Relaxed structures from a DFT study of interstitial H near the interface of pseudomorphic Si0.75Ge0.25 on Si(001)

They can include metastable forms and reference structures, such as a clean host or a free molecule. Learned potentials proposed many of the starting structures, and made any amorphous part.

A periodic cell (Ge30HSi210, net moment 1 μB), relaxed in HSE06:
241
Lattice="12.174 0 0 0 12.174 0 0 0 32.9198" pbc="T T T"
Si 7.915 0.593 0.683
Si 11.565 1.85 0.684
Si 3.038 3.025 0.707
Si 6.679 4.283 0.685
Ge 10.342 5.472 0.705
Si 1.833 6.674 0.703
Si 5.469 7.919 0.704
Ge 9.124 9.133 0.707
Ge 0.634 10.299 0.682
Si 4.271 11.559 0.712
Ge 0.018 0.018 2.075
Si 3.661 1.208 2.077
Ge 7.312 2.439 2.079
Si 10.968 3.629 2.094
Si 2.41 4.842 2.06
Si 6.107 6.102 2.054
Si 9.758 7.308 2.113
Si 1.232 8.467 2.101
Si 4.858 9.731 2.084
Si 8.47 10.973 2.085
Si 0.597 4.274 3.449
Ge 4.254 5.48 3.446
Si 7.917 6.711 3.425
Si 1.863 0.606 3.461
Si 5.47 1.79 3.457
Si 9.167 3.028 3.47
Si 11.587 7.886 3.475
Si 3.04 9.12 3.458
Si 6.669 10.344 3.461
Ge 10.312 11.562 3.486
Ge 8.54 4.884 4.84
Si 3.613 7.308 4.842
Si 7.294 8.505 4.788
Si 10.975 9.702 4.823
Si 2.46 10.959 4.809
Si 6.087 12.17 4.835
Si 9.73 1.24 4.88
Ge 1.204 2.437 4.855
Ge 4.878 3.606 4.894
Si 0.013 6.071 4.858
Si 7.907 0.615 6.205
Si 10.389 5.459 6.248
Si 1.832 6.665 6.232
Ge 5.485 7.856 6.211
Ge 9.139 9.064 6.198
Ge 0.62 10.359 6.221
Si 4.256 11.581 6.183
Si 11.535 1.823 6.266
Si 3.019 3.022 6.284
Si 6.737 4.235 6.263
Si 12.162 0.022 7.64
Si 3.6 1.166 7.59
Si 7.385 2.422 7.593
Si 10.972 3.65 7.637
Si 2.445 4.858 7.636
Si 6.085 6.022 7.639
Si 9.726 7.238 7.62
Si 1.21 8.489 7.582
Ge 4.88 9.767 7.595
Ge 8.545 10.961 7.607
H 5.01 3.316 7.909
Si 5.406 2.05 8.828
Si 1.809 0.619 8.999
Si 9.153 3.034 9.009
Si 0.62 4.271 9.004
Si 4.265 5.44 9.02
Si 7.902 6.658 8.976
Ge 11.555 7.915 9.005
Ge 2.999 9.152 9.003
Si 6.7 10.381 8.989
Si 10.37 11.575 9.025
Ge 6.105 0.076 10.353
Si 9.742 1.215 10.376
Si 1.256 2.458 10.362
Si 8.482 4.851 10.357
Si 0.027 6.078 10.39
Ge 3.652 7.28 10.409
Ge 7.308 8.523 10.379
Si 10.951 9.765 10.414
Si 2.363 10.988 10.381
Si 4.854 3.677 10.461
Ge 10.317 5.514 11.739
Si 7.946 0.652 11.78
Ge 11.597 1.799 11.755
Si 3.027 3.057 11.793
Si 6.7 4.27 11.783
Si 1.807 6.68 11.799
Si 5.493 7.886 11.796
Si 9.133 9.172 11.78
Si 0.601 10.342 11.779
Ge 4.213 11.607 11.75
Si 7.327 2.463 13.143
Si 9.693 7.347 13.144
Si 1.235 8.527 13.132
Si 8.521 10.984 13.149
Si 3.601 1.245 13.167
Ge 10.955 3.665 13.182
Si 2.439 4.878 13.165
Si 6.095 6.081 13.17
Ge 4.883 9.731 13.179
Si 0.01 12.135 13.172
Si 1.822 0.572 14.533
Ge 5.474 1.839 14.534
Si 0.642 4.267 14.535
Si 4.262 5.488 14.533
Si 7.905 6.717 14.537
Ge 11.548 7.954 14.518
Si 10.346 11.566 14.519
Si 9.095 3.081 14.551
Si 3.018 9.118 14.551
Si 6.731 10.373 14.554
Ge 9.717 1.227 15.92
Ge 1.228 2.423 15.926
Si 4.871 3.691 15.928
Si 8.51 4.9 15.914
Ge 0.013 6.082 15.94
Si 3.658 7.306 15.908
Si 7.312 8.537 15.909
Si 10.938 9.781 15.927
Si 2.428 10.944 15.912
Si 6.082 12.161 15.931
Si 7.877 0.602 17.312
Si 11.556 1.834 17.324
Si 3.076 3.06 17.305
Si 6.696 4.283 17.284
Si 10.32 5.473 17.303
Si 1.864 6.711 17.31
Si 5.482 7.927 17.268
Si 9.126 9.14 17.285
Si 0.601 10.363 17.281
Si 4.25 11.56 17.277
Si 3.661 1.218 18.647
Si 7.295 2.449 18.649
Si 6.086 6.105 18.644
Si 9.735 7.314 18.649
Si 1.219 8.537 18.648
Si 4.866 9.742 18.643
Si 12.172 0.003 18.66
Si 10.945 3.66 18.667
Si 2.444 4.877 18.663
Si 8.512 10.955 18.659
Si 1.83 0.617 20.009
Si 5.478 1.831 20.014
Si 9.12 3.045 20.018
Si 0.608 4.271 20.012
Si 4.268 5.489 20.016
Si 7.91 6.707 20.01
Si 11.566 7.918 20.005
Si 3.043 9.141 20.01
Si 6.687 10.347 20.014
Si 10.343 11.565 20.013
Si 6.088 0.004 21.371
Si 9.735 1.218 21.373
Si 1.216 2.441 21.368
Si 4.87 3.658 21.373
Si 8.516 4.877 21.37
Si -0.001 6.095 21.371
Si 3.65 7.313 21.371
Si 7.299 8.525 21.376
Si 10.955 9.74 21.37
Si 2.437 10.965 21.371
Si 7.912 0.607 22.733
Si 11.564 1.829 22.727
Si 3.041 3.05 22.729
Si 6.695 4.263 22.733
Si 10.346 5.482 22.727
Si 1.825 6.702 22.73
Si 5.475 7.917 22.734
Si 9.129 9.132 22.732
Si 0.608 10.353 22.727
Si 4.261 11.571 22.731
Si 12.172 0.004 24.089
Si 3.65 1.223 24.089
Si 7.304 2.435 24.09
Si 10.955 3.655 24.088
Si 2.432 4.874 24.089
Si 6.084 6.089 24.091
Si 9.738 7.305 24.09
Si 1.216 8.527 24.09
Si 4.869 9.744 24.09
Si 8.522 10.957 24.093
Si 1.825 0.613 25.448
Si 5.477 1.827 25.447
Si 9.13 3.042 25.449
Si 0.607 4.264 25.448
Si 4.259 5.479 25.448
Si 7.913 6.694 25.449
Si 11.564 7.915 25.449
Si 3.042 9.135 25.447
Si 6.695 10.347 25.451
Si 10.348 11.567 25.451
Si 6.084 0 26.808
Si 9.739 1.218 26.813
Si 1.217 2.439 26.808
Si 4.869 3.651 26.806
Si 8.518 4.865 26.809
Si 12.172 6.088 26.81
Si 3.65 7.306 26.804
Si 7.306 8.52 26.808
Si 10.957 9.74 26.81
Si 2.435 10.961 26.807
Si 7.909 0.607 28.168
Si 11.567 1.829 28.17
Si 3.045 3.044 28.167
Si 6.692 4.256 28.169
Si 10.345 5.473 28.167
Si 1.827 6.697 28.165
Si 5.478 7.908 28.161
Si 9.13 9.131 28.169
Si 0.611 10.349 28.166
Si 4.259 11.566 28.169
Si 0.006 0.001 29.525
Si 3.653 1.219 29.53
Si 7.298 2.429 29.531
Si 10.956 3.651 29.535
Si 2.437 4.872 29.524
Si 6.078 6.082 29.524
Si 9.734 7.298 29.523
Si 1.222 8.524 29.525
Si 4.873 9.733 29.518
Si 8.52 10.957 29.53
Si 1.83 0.606 30.89
Si 5.474 1.824 30.899
Si 9.124 3.036 30.889
Si 0.617 4.261 30.886
Si 4.256 5.476 30.895
Si 7.901 6.694 30.878
Si 11.565 7.904 30.872
Si 3.056 9.121 30.884
Si 6.691 10.345 30.885
Si 10.353 11.572 30.88
Si 1.222 2.434 32.249
Si 8.492 4.864 32.231
Si 0.022 6.093 32.239
Si 7.274 8.51 32.239
Si 10.955 9.732 32.212
Si 2.478 10.955 32.234
Si 9.743 1.214 32.255
Si 4.856 3.65 32.261
Si 3.651 7.3 32.262
Si 6.087 12.166 32.255

A periodic cell (Ge30HSi210, charge -1), relaxed in HSE06:
241
Lattice="12.174 0 0 0 12.174 0 0 0 32.9198" pbc="T T T"
Si 7.914 0.607 0.684
Si 11.565 1.857 0.688
Si 3.036 3.035 0.713
Si 6.678 4.293 0.692
Ge 10.341 5.478 0.714
Si 1.827 6.686 0.709
Si 5.468 7.932 0.708
Ge 9.116 9.143 0.711
Ge 0.627 10.308 0.687
Si 4.268 11.57 0.716
Ge 0.009 0.025 2.084
Si 3.658 1.218 2.083
Ge 7.309 2.448 2.087
Si 10.973 3.634 2.102
Si 2.403 4.854 2.063
Si 6.105 6.117 2.056
Si 9.745 7.317 2.116
Si 1.23 8.481 2.11
Si 4.854 9.744 2.09
Si 8.469 10.99 2.086
Ge 4.247 5.5 3.439
Si 7.913 6.712 3.439
Si 1.858 0.612 3.464
Si 5.464 1.807 3.468
Si 9.171 3.033 3.473
Si 0.601 4.274 3.463
Si 11.574 7.899 3.471
Si 3.038 9.139 3.471
Si 6.669 10.368 3.46
Ge 10.303 11.573 3.502
Si 6.082 0.012 4.848
Si 12.17 6.085 4.849
Si 3.611 7.324 4.848
Si 7.299 8.53 4.78
Si 10.975 9.712 4.832
Si 2.466 10.981 4.826
Si 9.716 1.25 4.901
Ge 1.219 2.433 4.872
Ge 4.864 3.636 4.89
Ge 8.53 4.872 4.852
Si 7.882 0.651 6.233
Si 1.799 6.708 6.218
Ge 5.486 7.918 6.202
Ge 9.135 9.082 6.207
Ge 0.62 10.379 6.23
Si 4.253 11.628 6.213
Si 11.533 1.834 6.271
Si 3.026 3.066 6.303
Si 6.705 4.264 6.273
Si 10.381 5.466 6.251
Si 12.169 0.039 7.649
Si 3.648 1.237 7.63
Si 7.291 2.448 7.63
Si 10.946 3.652 7.645
Si 2.356 4.892 7.596
Si 6.129 6.098 7.596
Si 9.734 7.25 7.625
Si 1.222 8.517 7.594
Ge 4.869 9.798 7.614
Ge 8.534 10.978 7.62
H 4.778 3.834 7.812
Si 4.357 5.144 8.771
Si 1.835 0.622 8.996
Si 5.465 1.873 8.988
Si 9.117 3.025 8.999
Si 0.589 4.276 9.011
Si 7.919 6.663 8.984
Ge 11.568 7.918 9.006
Ge 3.026 9.093 9.037
Si 6.711 10.347 9.012
Si 10.375 11.577 9.029
Ge 3.711 7.102 10.303
Ge 6.117 0.03 10.367
Si 9.73 1.212 10.375
Si 1.26 2.457 10.358
Si 8.478 4.841 10.357
Si 0.033 6.083 10.404
Ge 7.306 8.498 10.396
Si 10.953 9.762 10.417
Si 2.383 10.969 10.37
Si 4.879 3.609 10.456
Ge 11.596 1.796 11.746
Ge 10.314 5.513 11.736
Si 7.948 0.623 11.791
Si 3.036 3.051 11.791
Si 6.696 4.259 11.786
Si 1.852 6.679 11.768
Si 5.455 7.849 11.77
Si 9.134 9.163 11.785
Si 0.614 10.336 11.771
Ge 4.225 11.571 11.762
Si 7.333 2.449 13.138
Si 9.694 7.34 13.147
Si 1.249 8.509 13.113
Si 3.605 1.227 13.155
Ge 10.956 3.661 13.177
Si 2.441 4.875 13.154
Si 6.095 6.076 13.164
Ge 4.881 9.695 13.173
Si 8.531 10.973 13.161
Si 0.013 12.128 13.164
Si 1.827 0.561 14.526
Ge 5.476 1.827 14.527
Si 9.099 3.07 14.548
Si 0.648 4.26 14.526
Si 4.264 5.475 14.527
Si 7.903 6.707 14.534
Ge 11.56 7.946 14.506
Si 3.02 9.1 14.549
Si 6.728 10.354 14.549
Si 10.356 11.553 14.522
Ge 9.723 1.218 15.918
Ge 1.231 2.414 15.919
Si 4.872 3.68 15.922
Si 8.512 4.89 15.91
Ge 0.016 6.073 15.933
Si 3.658 7.291 15.907
Si 7.314 8.526 15.909
Si 10.947 9.768 15.926
Si 2.431 10.931 15.906
Si 6.085 12.148 15.924
Si 7.878 0.593 17.307
Si 11.56 1.826 17.321
Si 3.077 3.051 17.302
Si 6.697 4.274 17.279
Si 10.323 5.466 17.298
Si 1.865 6.7 17.31
Si 5.482 7.918 17.266
Si 9.13 9.131 17.281
Si 0.607 10.353 17.281
Si 4.251 11.551 17.272
Si 3.662 1.21 18.643
Si 7.297 2.441 18.645
Si 6.087 6.097 18.642
Si 9.738 7.306 18.646
Si 1.222 8.528 18.647
Si 4.867 9.734 18.64
Si 10.947 3.653 18.664
Si 2.445 4.867 18.663
Si 8.515 10.947 18.655
Si 0.001 12.169 18.658
Si 1.832 0.611 20.007
Si 5.479 1.825 20.011
Si 9.121 3.04 20.015
Si 0.608 4.264 20.012
Si 4.269 5.482 20.015
Si 7.911 6.701 20.007
Si 11.568 7.912 20.004
Si 3.045 9.135 20.009
Si 6.689 10.341 20.01
Si 10.344 11.56 20.011
Si 9.736 1.213 21.371
Si 1.217 2.436 21.368
Si 4.871 3.652 21.371
Si 8.517 4.872 21.368
Si 0.001 6.09 21.37
Si 3.652 7.308 21.371
Si 7.3 8.521 21.374
Si 10.956 9.735 21.369
Si 2.438 10.96 21.371
Si 6.088 12.172 21.369
Si 7.912 0.605 22.732
Si 11.564 1.826 22.727
Si 3.042 3.047 22.729
Si 6.696 4.261 22.732
Si 10.346 5.479 22.727
Si 1.826 6.7 22.73
Si 5.476 7.914 22.733
Si 9.129 9.129 22.731
Si 0.608 10.35 22.727
Si 4.262 11.569 22.731
Si 12.172 0.002 24.089
Si 3.651 1.221 24.089
Si 7.304 2.433 24.09
Si 10.955 3.653 24.088
Si 2.433 4.872 24.089
Si 6.085 6.087 24.091
Si 9.738 7.303 24.09
Si 1.216 8.525 24.09
Si 4.869 9.742 24.09
Si 8.522 10.955 24.093
Si 1.824 0.614 25.448
Si 5.477 1.827 25.448
Si 9.13 3.043 25.449
Si 0.606 4.265 25.449
Si 4.258 5.479 25.449
Si 11.563 7.915 25.45
Si 3.042 9.135 25.448
Si 7.913 6.694 25.45
Si 6.694 10.348 25.451
Si 10.347 11.568 25.452
Si 6.084 0.001 26.809
Si 9.739 1.22 26.814
Si 1.216 2.44 26.81
Si 4.868 3.653 26.808
Si 8.518 4.867 26.81
Si 12.171 6.09 26.811
Si 3.65 7.308 26.806
Si 7.305 8.521 26.809
Si 10.956 9.741 26.811
Si 2.434 10.962 26.808
Si 7.908 0.611 28.169
Si 11.566 1.833 28.173
Si 3.044 3.048 28.17
Si 6.69 4.26 28.171
Si 10.343 5.476 28.169
Si 1.826 6.701 28.168
Si 5.477 7.912 28.164
Si 9.129 9.134 28.171
Si 0.61 10.352 28.168
Si 4.257 11.57 28.171
Si 0.004 0.005 29.527
Si 3.652 1.224 29.533
Si 7.297 2.434 29.534
Si 10.955 3.657 29.538
Si 2.436 4.876 29.528
Si 6.076 6.086 29.528
Si 9.731 7.302 29.524
Si 1.22 8.528 29.529
Si 4.87 9.738 29.521
Si 8.519 10.963 29.531
Si 1.828 0.612 30.892
Si 5.472 1.831 30.903
Si 9.122 3.044 30.891
Si 0.615 4.268 30.891
Si 4.254 5.483 30.9
Si 7.899 6.7 30.883
Si 11.561 7.91 30.874
Si 3.053 9.128 30.888
Si 6.688 10.354 30.886
Si 10.35 11.578 30.883
Si 8.491 4.87 32.237
Si 0.017 6.101 32.244
Si 7.27 8.52 32.239
Si 10.95 9.737 32.216
Si 2.474 10.963 32.239
Si 6.084 0 32.258
Si 9.742 1.223 32.256
Si 1.222 2.44 32.253
Si 4.855 3.658 32.266
Si 3.648 7.308 32.268

A periodic cell (Ge30HSi210, net moment 1 μB), relaxed in HSE06:
241
Lattice="12.174 0 0 0 12.174 0 0 0 32.9198" pbc="T T T"
Si 7.911 0.609 0.681
Si 11.564 1.858 0.683
Si 3.036 3.037 0.707
Si 6.677 4.295 0.685
Ge 10.341 5.48 0.707
Si 1.828 6.69 0.705
Si 5.466 7.934 0.703
Ge 9.116 9.144 0.706
Ge 0.626 10.31 0.683
Si 4.269 11.574 0.713
Si 6.105 6.118 2.05
Ge 0.006 0.027 2.079
Si 3.658 1.224 2.08
Ge 7.305 2.452 2.083
Si 10.97 3.636 2.095
Si 2.403 4.855 2.056
Si 9.746 7.318 2.109
Si 1.23 8.485 2.106
Si 4.854 9.747 2.085
Si 8.468 10.991 2.08
Ge 4.247 5.503 3.433
Si 7.912 6.716 3.43
Si 1.858 0.611 3.456
Si 5.463 1.813 3.469
Si 9.169 3.031 3.467
Si 0.599 4.277 3.453
Si 11.575 7.901 3.466
Si 3.038 9.146 3.466
Si 6.668 10.37 3.454
Ge 10.299 11.576 3.497
Si 6.084 0.015 4.841
Ge 8.538 4.878 4.839
Si 12.168 6.083 4.841
Si 3.609 7.327 4.836
Si 7.302 8.533 4.773
Si 10.973 9.715 4.824
Si 2.467 10.987 4.825
Si 9.711 1.252 4.898
Ge 1.202 2.429 4.856
Ge 4.86 3.645 4.893
Si 7.875 0.659 6.231
Si 10.382 5.468 6.246
Si 1.8 6.709 6.206
Ge 5.482 7.922 6.186
Ge 9.136 9.088 6.201
Ge 0.617 10.383 6.22
Si 4.255 11.644 6.207
Si 11.528 1.831 6.269
Si 3 3.066 6.284
Si 6.718 4.279 6.261
Si 12.169 0.037 7.645
Si 3.651 1.253 7.633
Si 7.286 2.46 7.634
Si 10.944 3.652 7.638
Si 2.349 4.894 7.593
Si 6.133 6.11 7.593
Si 9.732 7.253 7.615
Si 1.204 8.512 7.577
Ge 4.883 9.809 7.597
Ge 8.538 10.986 7.614
H 4.726 3.982 7.928
Si 4.324 5.252 8.838
Si 1.836 0.62 8.991
Si 5.473 1.86 9.012
Si 9.119 3.026 8.999
Si 0.588 4.262 9.012
Si 7.926 6.659 8.984
Ge 11.562 7.916 9.004
Ge 3.018 9.119 8.99
Si 6.718 10.349 9.005
Si 10.377 11.576 9.028
Ge 6.125 0.017 10.378
Si 9.731 1.21 10.373
Si 1.256 2.446 10.362
Si 8.482 4.838 10.357
Si 0.017 6.072 10.393
Ge 3.671 7.221 10.388
Ge 7.326 8.501 10.384
Si 10.954 9.761 10.414
Si 2.383 10.969 10.376
Si 4.878 3.613 10.463
Ge 11.593 1.791 11.749
Ge 10.312 5.506 11.743
Si 7.955 0.621 11.794
Si 3.031 3.042 11.79
Si 6.704 4.255 11.787
Si 1.815 6.648 11.787
Si 5.506 7.845 11.787
Si 9.143 9.161 11.789
Si 0.612 10.332 11.769
Ge 4.227 11.566 11.762
Si 7.331 2.442 13.142
Si 9.696 7.336 13.149
Si 1.25 8.512 13.118
Si 3.61 1.223 13.16
Ge 10.957 3.654 13.182
Si 2.443 4.856 13.168
Si 6.103 6.058 13.179
Ge 4.876 9.694 13.178
Si 8.534 10.968 13.162
Si 0.014 12.124 13.166
Si 1.827 0.557 14.527
Ge 5.478 1.821 14.532
Si 0.644 4.251 14.536
Si 4.265 5.47 14.536
Si 7.911 6.702 14.543
Ge 11.562 7.936 14.511
Si 10.359 11.548 14.524
Si 9.098 3.065 14.551
Si 3.021 9.091 14.555
Si 6.733 10.345 14.55
Ge 9.723 1.212 15.92
Ge 1.232 2.406 15.925
Si 4.874 3.674 15.929
Si 8.515 4.883 15.916
Ge 0.019 6.067 15.94
Si 3.66 7.285 15.914
Si 7.316 8.52 15.914
Si 10.951 9.764 15.927
Si 2.433 10.928 15.907
Si 6.084 12.139 15.925
Si 7.879 0.585 17.307
Si 11.56 1.821 17.324
Si 3.078 3.046 17.306
Si 6.699 4.269 17.284
Si 10.325 5.46 17.303
Si 1.866 6.695 17.315
Si 5.485 7.913 17.271
Si 9.134 9.126 17.283
Si 0.609 10.349 17.283
Si 4.253 11.545 17.275
Si 3.664 1.204 18.646
Si 7.298 2.434 18.646
Si 6.089 6.091 18.645
Si 9.739 7.301 18.649
Si 1.224 8.525 18.65
Si 4.868 9.729 18.643
Si 10.949 3.648 18.667
Si 2.446 4.862 18.666
Si 8.517 10.942 18.657
Si 0.003 12.164 18.66
Si 1.833 0.606 20.009
Si 5.481 1.82 20.013
Si 9.122 3.034 20.015
Si 0.61 4.26 20.015
Si 4.271 5.478 20.017
Si 7.912 6.697 20.01
Si 11.569 7.908 20.006
Si 3.046 9.131 20.012
Si 6.691 10.337 20.012
Si 10.346 11.556 20.013
Si 9.737 1.209 21.372
Si 1.219 2.431 21.37
Si 4.872 3.648 21.373
Si 8.518 4.867 21.369
Si 0.002 6.087 21.372
Si 3.653 7.304 21.372
Si 7.301 8.517 21.375
Si 10.957 9.732 21.37
Si 2.439 10.957 21.372
Si 6.09 12.168 21.37
Si 7.914 0.601 22.733
Si 11.565 1.823 22.728
Si 3.043 3.044 22.729
Si 6.697 4.257 22.732
Si 10.347 5.476 22.727
Si 1.826 6.697 22.731
Si 5.477 7.911 22.734
Si 9.13 9.126 22.732
Si 0.609 10.347 22.728
Si 4.263 11.566 22.731
Si -0.001 -0.001 24.089
Si 3.652 1.218 24.089
Si 7.306 2.43 24.09
Si 10.956 3.651 24.088
Si 2.433 4.87 24.089
Si 6.086 6.084 24.091
Si 9.738 7.3 24.09
Si 1.217 8.523 24.09
Si 4.87 9.739 24.09
Si 8.523 10.953 24.093
Si 1.824 0.612 25.448
Si 5.478 1.825 25.448
Si 9.13 3.041 25.448
Si 0.607 4.263 25.448
Si 4.259 5.478 25.448
Si 7.913 6.693 25.45
Si 11.564 7.913 25.449
Si 3.042 9.134 25.448
Si 6.695 10.346 25.45
Si 10.348 11.566 25.452
Si 6.084 -0.001 26.808
Si 9.739 1.219 26.813
Si 1.217 2.439 26.809
Si 4.868 3.651 26.806
Si 8.518 4.865 26.809
Si 12.172 6.088 26.81
Si 3.65 7.306 26.804
Si 7.305 8.52 26.808
Si 10.956 9.74 26.81
Si 2.434 10.961 26.807
Si 7.908 0.61 28.167
Si 11.566 1.832 28.171
Si 3.044 3.047 28.167
Si 6.691 4.259 28.169
Si 10.344 5.476 28.167
Si 1.826 6.701 28.166
Si 5.477 7.912 28.162
Si 9.129 9.134 28.169
Si 0.61 10.351 28.166
Si 4.257 11.569 28.169
Si 0.004 0.004 29.525
Si 3.652 1.224 29.53
Si 7.297 2.433 29.53
Si 10.956 3.657 29.535
Si 2.436 4.876 29.525
Si 6.076 6.086 29.524
Si 9.731 7.302 29.522
Si 1.22 8.528 29.526
Si 4.87 9.738 29.519
Si 8.519 10.962 29.529
Si 1.828 0.613 30.889
Si 5.472 1.832 30.899
Si 9.122 3.044 30.887
Si 0.616 4.269 30.888
Si 4.254 5.484 30.896
Si 7.899 6.7 30.879
Si 11.561 7.91 30.871
Si 3.053 9.13 30.886
Si 6.688 10.354 30.883
Si 10.349 11.578 30.881
Si 1.221 2.441 32.248
Si 8.491 4.87 32.232
Si 0.019 6.103 32.241
Si 7.27 8.52 32.236
Si 10.95 9.738 32.211
Si 2.474 10.966 32.237
Si 6.084 0.001 32.254
Si 9.74 1.224 32.253
Si 4.854 3.658 32.261
Si 3.648 7.309 32.264
